Relaxed crystal structures

NiAlF6 (P4/mmm), relaxed in r2SCAN+U:
{"group": "P4/mmm", "cell": {"a": 3.657, "c": 7.31}, "sites": [["Ni", "1a", 0, 0, 0], ["Al", "1b", 0, 0, 0.5], ["F", "2f", 0, 0.5, 0], ["F", "2e", 0, 0.5, 0.5], ["F", "2g", 0, 0, 0.2547]]}

NiTeF6 (R-3), relaxed in r2SCAN+U:
{"group": "R-3", "cell": {"a": 5.208, "c": 14.279}, "sites": [["Ni", "3a", 0, 0, 0], ["Te", "3b", 0, 0, 0.5], ["F", "18f", -0.0085, 0.3602, 0.2513]]}

NiPoF6 (R-3), relaxed in r2SCAN+U:
{"group": "R-3", "cell": {"a": 5.245, "c": 14.506}, "sites": [["Ni", "3a", 0, 0, 0], ["Po", "3b", 0, 0, 0.5], ["F", "18f", -0.016, 0.3509, 0.2525]]}

NiPoF6 (I4/m), relaxed in r2SCAN+U:
{"group": "I4/m", "cell": {"a": 5.687, "c": 8.273}, "sites": [["Ni", "2a", 0, 0, 0], ["Po", "2b", 0, 0, 0.5], ["F", "4e", 0, 0, 0.2419], ["F", "8h", 0.1802, 0.3015, 0]]}
